Relaxed crystal structures

ThCoGa4 (Cmcm), relaxed in r2SCAN:
{"group": "Cmcm", "cell": {"a": 4.137, "b": 15.592, "c": 6.563}, "sites": [["Th", "4c", 0, 0.3845, 0.25], ["Co", "4c", 0, 0.7266, 0.25], ["Ga", "4a", 0, 0, 0], ["Ga", "4c", 0, 0.5782, 0.25], ["Ga", "8f", 0, 0.191, 0.0565]]}

ReCoGa4 (F222), relaxed in r2SCAN:
{"group": "F222", "cell": {"a": 8.13, "b": 4.727, "c": 8.602}, "sites": [["Re", "4a", 0, 0, 0], ["Co", "4c", 0.25, 0.25, 0.25], ["Ga", "8e", 0.329, 0, 0], ["Ga", "8j", 0.5784, 0.25, 0.25]]}

YbCoGa5 (P4/mmm), relaxed in r2SCAN:
{"group": "P4/mmm", "cell": {"a": 4.159, "c": 6.692}, "sites": [["Yb", "1a", 0, 0, 0], ["Co", "1b", 0, 0, 0.5], ["Ga", "1c", 0.5, 0.5, 0], ["Ga", "4i", 0, 0.5, 0.308]]}

CaCoGa5 (P4/mmm), relaxed in r2SCAN:
{"group": "P4/mmm", "cell": {"a": 4.2, "c": 6.779}, "sites": [["Ca", "1a", 0, 0, 0], ["Co", "1b", 0, 0, 0.5], ["Ga", "1c", 0.5, 0.5, 0], ["Ga", "4i", 0, 0.5, 0.3113]]}

EuCoGa5 (P4/mmm), relaxed in r2SCAN:
{"group": "P4/mmm", "cell": {"a": 4.225, "c": 6.84}, "sites": [["Eu", "1a", 0, 0, 0], ["Co", "1b", 0, 0, 0.5], ["Ga", "1c", 0.5, 0.5, 0], ["Ga", "4i", 0, 0.5, 0.3137]]}

WCoGa8 (Pm-3m), relaxed in r2SCAN:
{"group": "Pm-3m", "cell": {"a": 5.649}, "sites": [["W", "1a", 0, 0, 0], ["Co", "1b", 0.5, 0.5, 0.5], ["Ga", "8g", 0.2568, 0.2568, 0.2568]]}

TaCoGa8 (Pm-3m), relaxed in r2SCAN:
{"group": "Pm-3m", "cell": {"a": 5.71}, "sites": [["Ta", "1a", 0, 0, 0], ["Co", "1b", 0.5, 0.5, 0.5], ["Ga", "8g", 0.2582, 0.2582, 0.2582]]}

CeCoGa5 (P4/mmm), relaxed in r2SCAN:
{"group": "P4/mmm", "cell": {"a": 4.248, "c": 6.834}, "sites": [["Ce", "1a", 0, 0, 0], ["Co", "1b", 0, 0, 0.5], ["Ga", "1c", 0.5, 0.5, 0], ["Ga", "4i", 0, 0.5, 0.3144]]}
